Relaxed structures: Fm-3m TaN(100) on Pna21 BeSiN2(010)

5 cells of TaN(100) on 2 of BeSiN2(010), with [031] along [101]; the film is strained by +1.3% and −4.8% in the plane and +1.1% along its normal. The learned potential PET-MAD placed the film on the substrate, for up to three pairs of terminations. DFT then relaxed up to 6 Å on each side of the interface, with the rest of the substrate held and the rest of the film rigid, and the same atoms of each slab alone.

The interface (24 Be, 78 N, 24 Si and 30 Ta atoms), relaxed in r2SCAN+rVV10:
156
Lattice="4.6722 4.9695 0 -4.6722 4.9695 0 0 0 43.2" pbc="T T F"
N 0.585 2.895 6.826
N 0.585 7.865 6.826
N -1.701 4.52 6.893
N 2.971 4.52 6.893
Be -0.096 4.339 7.048
Be -0.096 9.309 7.048
Si -2.487 3.055 7.055
Si 2.185 3.055 7.055
N -1.753 2.042 8.215
Be 0.004 2.042 8.166
Si -2.332 5.393 8.238
Si 2.341 5.393 8.238
N -1.753 7.012 8.215
Be 0.004 7.011 8.166
N -4.078 5.344 8.267
N 0.595 5.344 8.267
Be -2.342 2.905 9.74
N 0.569 2.905 9.718
Be 2.33 2.905 9.74
Si 0.003 4.543 9.709
N -1.748 4.585 9.683
N 2.925 4.585 9.683
N 0.569 7.874 9.718
Si 0.003 9.512 9.709
N -1.746 2.091 11.142
Si 0.003 2.063 11.125
N -4.108 5.394 11.112
Be -2.335 5.38 11.124
N 0.564 5.394 11.112
Be 2.338 5.38 11.124
Si 0.003 7.032 11.125
N -1.746 7.06 11.142
N 0.59 2.878 12.543
N 0.59 7.848 12.543
Si -2.333 2.907 12.56
Si 2.339 2.907 12.56
N -1.772 4.547 12.578
N 2.9 4.547 12.578
Be 0.001 4.559 12.562
Be 0.002 9.529 12.562
N -1.772 2.062 13.977
Be 0.001 2.075 13.993
N -4.082 5.363 14.012
Si -2.333 5.391 13.995
N 0.59 5.363 14.012
Si 2.339 5.391 13.995
N -1.772 7.032 13.977
Be 0.002 7.044 13.993
Be -2.335 2.895 15.431
N 0.564 2.907 15.448
Be 2.338 2.895 15.431
Si 0.003 4.548 15.43
N -1.746 4.576 15.413
N 2.926 4.576 15.413
N 0.564 7.876 15.448
Si 0.003 9.517 15.43
N -4.108 5.392 16.846
N 0.564 5.392 16.846
N -1.746 2.091 16.881
Si 0.003 2.063 16.864
Be -2.335 5.38 16.863
Be 2.338 5.38 16.863
Si 0.003 7.032 16.864
N -1.746 7.06 16.881
Si -2.333 2.908 18.297
N 0.59 2.88 18.285
Si 2.338 2.905 18.304
N -1.769 4.548 18.312
N 2.906 4.545 18.305
Be 0.001 4.553 18.305
N 0.591 7.851 18.276
Be 0.007 9.53 18.3
N -1.772 2.066 19.711
Si -2.322 5.404 19.717
Si 2.333 5.395 19.7
N -1.771 7.044 19.727
Be -0.006 7.047 19.711
Be 0.006 2.08 19.752
N -4.072 5.378 19.751
N 0.586 5.353 19.758
N 2.928 4.593 21.138
N 0.551 7.904 21.125
Be -2.34 2.938 21.175
N 0.575 2.896 21.217
Si 0.037 4.53 21.214
N -1.733 4.59 21.154
Si -0.007 9.532 21.167
Be 2.318 2.901 21.277
Be -2.471 5.535 22.349
Be 2.314 5.659 22.266
N 0.728 5.449 22.541
Si -0.022 7.01 22.476
N -1.785 2.183 22.585
N -4.144 5.354 22.613
Si -0.025 2.102 22.701
N -1.713 6.917 22.663
N 0.438 7.651 24.002
Ta -2.269 3.188 24.529
N 2.345 3.845 24.777
N -0.831 4.655 24.758
Ta 1.149 5.611 24.863
Ta -1.472 6.792 24.915
Ta -0.294 9.476 24.906
N -1.339 1.458 25.09
Ta 0.473 2.852 25.118
N -3.344 5.867 25.224
Ta 2.33 3.705 27.027
Ta -0.512 4.752 26.979
Ta 0.479 7.723 26.958
Ta -1.538 1.92 27.051
N 4.146 4.774 27.227
Ta -3.292 5.654 27.21
N 1.392 5.693 27.315
N -1.423 6.717 27.325
N 0.439 2.724 27.399
N -2.384 3.813 27.506
N 0.443 7.723 29.237
N 2.281 3.802 29.293
N -0.52 4.793 29.334
N -1.402 1.701 29.351
N -3.296 5.744 29.437
Ta 0.415 2.802 29.642
Ta 4.189 4.679 29.636
Ta 1.344 5.774 29.624
Ta -1.442 6.801 29.629
Ta -2.35 3.704 29.65
Ta -1.414 1.661 31.627
Ta 2.324 3.649 31.627
Ta -0.479 4.643 31.627
Ta -3.283 5.637 31.627
Ta 0.455 7.625 31.627
N 0.458 2.65 31.87
N -2.345 3.643 31.87
N 4.196 4.637 31.87
N 1.392 5.631 31.87
N -1.411 6.625 31.87
N -1.422 1.714 33.865
N 2.315 3.702 33.865
N -0.488 4.696 33.865
N -3.291 5.69 33.865
N 0.447 7.677 33.865
Ta 0.445 2.704 34.132
Ta -2.358 3.698 34.132
Ta 4.183 4.692 34.132
Ta 1.38 5.686 34.132
Ta -1.423 6.68 34.132
Ta -1.422 1.641 36.065
Ta 2.316 3.629 36.065
Ta -0.488 4.623 36.065
Ta -3.291 5.617 36.065
Ta 0.447 7.605 36.065
N 0.447 2.638 36.439
N -2.356 3.632 36.439
N 4.185 4.625 36.439
N 1.381 5.619 36.439
N -1.422 6.613 36.439

The strained slab of Fm-3m TaN(100) alone (30 N and 30 Ta atoms), relaxed in r2SCAN+rVV10:
60
Lattice="4.6722 4.9695 0 -4.6722 4.9695 0 0 0 25.6" pbc="T T F"
N 2.322 4.07 6.913
N -0.494 5.08 6.928
N -1.417 2.084 6.981
N -3.299 6.07 6.977
N 0.461 8.041 6.956
Ta 0.444 3.107 7.356
Ta -2.353 4.081 7.365
Ta 4.179 5.056 7.362
Ta 1.379 6.043 7.352
Ta -1.427 7.066 7.351
Ta -1.397 2.048 9.297
Ta 2.328 4.066 9.297
Ta -0.45 5.005 9.3
Ta -3.236 5.97 9.301
Ta 0.446 8.065 9.296
N 0.49 3.001 9.524
N 1.384 6.074 9.521
N -1.4 7.024 9.509
N -2.319 4.004 9.557
N 4.199 5.064 9.552
N -1.411 2.122 11.51
N 2.326 4.112 11.495
N -0.475 5.101 11.499
N -3.277 6.092 11.508
N 0.455 8.089 11.505
Ta 0.452 3.132 11.846
Ta 1.38 6.123 11.848
Ta -1.421 7.114 11.845
Ta -2.353 4.127 11.854
Ta 4.183 5.128 11.854
Ta -1.364 1.764 13.813
Ta 2.373 3.752 13.813
Ta -0.43 4.745 13.813
Ta -3.233 5.739 13.813
Ta 0.504 7.727 13.813
N 0.507 2.752 14.056
N -2.296 3.746 14.056
N 4.245 4.74 14.056
N 1.442 5.734 14.056
N -1.362 6.728 14.056
N -1.373 1.817 16.052
N 2.365 3.804 16.052
N -0.439 4.798 16.052
N -3.242 5.792 16.052
N 0.496 7.78 16.052
Ta 0.495 2.807 16.318
Ta -2.308 3.8 16.318
Ta 4.233 4.794 16.318
Ta 1.429 5.788 16.318
Ta -1.374 6.782 16.318
Ta -1.373 1.744 18.252
Ta 2.365 3.731 18.252
Ta -0.438 4.725 18.252
Ta -3.242 5.719 18.252
Ta 0.496 7.707 18.252
N 0.496 2.74 18.626
N -2.307 3.734 18.626
N 4.234 4.728 18.626
N 1.431 5.722 18.626
N -1.373 6.716 18.626

The interface (24 Be, 78 N, 24 Si and 30 Ta atoms), relaxed in r2SCAN+rVV10:
156
Lattice="4.6722 4.9695 0 -4.6722 4.9695 0 0 0 43.2" pbc="T T F"
N -1.684 2.101 6.848
N -1.684 7.07 6.848
N -4.053 5.425 6.912
N 0.619 5.425 6.912
Be -0.122 1.942 7.056
Si -2.417 5.641 7.101
Si 2.255 5.641 7.101
Be -0.122 6.911 7.056
Be -2.321 2.931 8.202
Be 2.351 2.931 8.202
N -1.736 4.565 8.244
N 2.936 4.565 8.244
N 0.571 2.904 8.293
Si 0.01 4.538 8.255
N 0.571 7.874 8.293
Si 0.01 9.508 8.255
N -1.741 2.089 9.74
Si 0.004 2.058 9.727
N -4.112 5.381 9.702
N 0.56 5.381 9.702
Si 0.004 7.027 9.727
N -1.741 7.059 9.74
Be -2.338 5.383 9.761
Be 2.334 5.383 9.761
Si -2.333 2.907 11.148
N 0.593 2.878 11.134
Si 2.339 2.907 11.148
Be 0.001 4.559 11.149
N 0.593 7.847 11.134
Be 0.002 9.529 11.149
N -1.772 4.547 11.166
N 2.9 4.547 11.166
N -1.772 2.062 12.565
Be 0.001 2.075 12.581
N -4.082 5.363 12.599
Si -2.333 5.391 12.582
N 0.59 5.363 12.599
Si 2.339 5.391 12.582
N -1.772 7.032 12.565
Be 0.002 7.044 12.581
Be -2.335 2.895 14.019
N 0.564 2.907 14.035
Be 2.338 2.895 14.019
Si 0.003 4.548 14.018
N -1.746 4.576 14
N 2.926 4.576 14
N 0.564 7.876 14.035
Si 0.003 9.517 14.018
N -4.108 5.392 15.434
N 0.564 5.392 15.434
N -1.746 2.091 15.469
Si 0.003 2.063 15.452
Be -2.335 5.38 15.45
Be 2.338 5.38 15.45
Si 0.003 7.032 15.452
N -1.746 7.06 15.469
Si -2.333 2.907 16.887
N 0.59 2.878 16.87
Si 2.339 2.907 16.887
N -1.772 4.547 16.905
N 2.9 4.547 16.905
Be 0.001 4.559 16.888
N 0.59 7.848 16.87
Be 0.002 9.529 16.888
N -1.772 2.062 18.296
Be 0.001 2.076 18.308
N -4.08 5.361 18.335
Si -2.33 5.395 18.329
N 0.593 5.369 18.324
Si 2.343 5.39 18.324
N -1.77 7.034 18.306
Be -0.003 7.039 18.326
Be -2.342 2.893 19.736
N 0.564 2.905 19.742
Si 0 4.55 19.726
N 2.927 4.568 19.74
Si 0.002 9.497 19.736
Be 2.343 2.897 19.775
N -1.746 4.582 19.752
N 0.559 7.862 19.792
Si -0.006 2.033 21.145
N -1.758 2.069 21.143
N -4.119 5.368 21.173
N 0.575 5.405 21.153
Be 2.314 5.389 21.227
Si -0.006 7.043 21.247
N -1.737 7.078 21.247
Be -2.29 5.414 21.3
Be -0.021 4.363 22.304
Be -0.223 9.46 22.394
N 0.569 2.828 22.521
Si -2.291 2.976 22.5
N 0.633 8.006 22.61
Si 2.307 2.904 22.717
N -1.583 4.517 22.661
N 2.784 4.631 22.696
N -1.935 2.263 24.038
Ta 1.988 5.356 24.728
Ta -1.163 4.258 24.821
N -0.044 6.092 24.796
Ta -0.109 1.542 25.004
N 0.919 3.476 25.04
N -3.046 5.284 24.969
Ta 0.873 8.091 24.98
Ta -1.921 7.223 25.14
N 3.721 4.263 25.204
Ta -1.947 2.264 27.002
Ta -0.056 6.279 27.036
Ta 0.828 3.153 27.113
Ta -2.799 5.285 27.083
Ta 3.607 4.114 27.223
N 1.793 5.233 27.281
N -0.097 1.147 27.368
N -0.967 4.246 27.378
N 0.881 8.283 27.375
N -1.95 7.17 27.527
N -1.92 2.271 29.266
N -0.073 6.196 29.335
N 0.895 3.3 29.397
N -2.897 5.21 29.405
N 3.674 4.243 29.459
Ta -0.063 1.302 29.664
Ta -1.009 4.225 29.667
Ta 1.833 5.309 29.672
Ta -1.937 7.194 29.707
Ta 0.874 8.169 29.664
Ta -1.949 2.135 31.666
Ta 0.854 3.129 31.666
Ta 3.658 4.123 31.666
Ta -2.883 5.117 31.666
Ta -0.08 6.111 31.666
N -0.083 1.136 31.909
N -1.017 4.118 31.909
N 1.786 5.112 31.909
N -1.952 7.099 31.909
N 0.852 8.093 31.909
N -1.94 2.188 33.905
N 0.863 3.182 33.905
N 3.666 4.176 33.905
N -2.875 5.17 33.905
N -0.071 6.164 33.905
Ta -0.07 1.19 34.172
Ta -1.005 4.172 34.172
Ta 1.799 5.166 34.172
Ta -1.939 7.154 34.172
Ta 0.864 8.148 34.172
Ta -1.94 2.115 36.105
Ta 0.863 3.109 36.105
Ta 3.666 4.103 36.105
Ta -2.875 5.097 36.105
Ta -0.072 6.091 36.105
N -0.072 1.124 36.479
N -1.006 4.106 36.479
N 1.797 5.1 36.479
N -1.941 7.087 36.479
N 0.863 8.081 36.479
